Relaxed crystal structures

GdPd2S (Cmcm), relaxed in r2SCAN:
{"group": "Cmcm", "cell": {"a": 3.87, "b": 20.232, "c": 3.866}, "sites": [["Gd", "4c", 0, 0.1629, 0.25], ["S", "4c", 0, 0.3069, 0.25], ["Pd", "4c", 0, 0.5496, 0.25], ["Pd", "4c", 0, 0.9489, 0.25]]}

GdNi2S (Pnma), relaxed in r2SCAN:
{"group": "Pnma", "cell": {"a": 8.416, "b": 6.446, "c": 4.791}, "sites": [["Gd", "4c", 0.0274, 0.25, 0.1554], ["Ni", "8d", 0.233, 0.0387, 0.5878], ["S", "4c", 0.3444, 0.25, 0.8701]]}

GdRh2S (Cmcm), relaxed in r2SCAN:
{"group": "Cmcm", "cell": {"a": 3.796, "b": 20.769, "c": 3.79}, "sites": [["Gd", "4c", 0, 0.1628, 0.25], ["S", "4c", 0, 0.3042, 0.25], ["Rh", "4c", 0, 0.5424, 0.25], ["Rh", "4c", 0, 0.9559, 0.25]]}

GdRh2S (P4mm), relaxed in r2SCAN:
{"group": "P4mm", "cell": {"a": 8.066, "c": 4.389}, "sites": [["Gd", "1a", 0, 0, 0], ["Gd", "1b", 0.5, 0.5, 0.3086], ["Gd", "2c", 0.5, 0, 0.99], ["Rh", "4d", 0.3082, 0.3082, 0.8019], ["Rh", "4e", 0.2504, 0, 0.5209], ["S", "4d", 0.2536, 0.2536, 0.2989]]}

GdRhS2 (P4/mmm), relaxed in PBE:
{"group": "P4/mmm", "cell": {"a": 4.643, "c": 3.597}, "sites": [["Gd", "1d", 0.5, 0.5, 0.5], ["Rh", "1a", 0, 0, 0], ["S", "2f", 0, 0.5, 0]]}

GdCo2S (P4mm), relaxed in r2SCAN:
{"group": "P4mm", "cell": {"a": 7.467, "c": 4.698}, "sites": [["Gd", "1a", 0, 0, 0], ["Gd", "1b", 0.5, 0.5, 0.2292], ["Gd", "2c", 0.5, 0, 1.0222], ["Co", "4d", 0.3143, 0.3143, 0.7321], ["Co", "4e", 0.24, 0, 0.5343], ["S", "4d", 0.2466, 0.2466, 0.2475]]}

YCo2S (P4mm), no spin, relaxed in r2SCAN:
{"group": "P4mm", "cell": {"a": 7.662, "c": 4.131}, "sites": [["Y", "1a", 0, 0, 0], ["Y", "1b", 0.5, 0.5, 0.291], ["Y", "2c", 0.5, 0, 1.0026], ["Co", "4d", 0.3002, 0.3002, 0.7876], ["Co", "4e", 0.2385, 0, 0.5223], ["S", "4d", 0.2454, 0.2454, 0.2873]]}

Gd3S4 (I-43d), relaxed in r2SCAN:
{"group": "I-43d", "cell": {"a": 8.402}, "sites": [["Gd", "12a", 0.375, 0, 0.25], ["S", "16c", 0.0718, 0.0718, 0.0718]]}
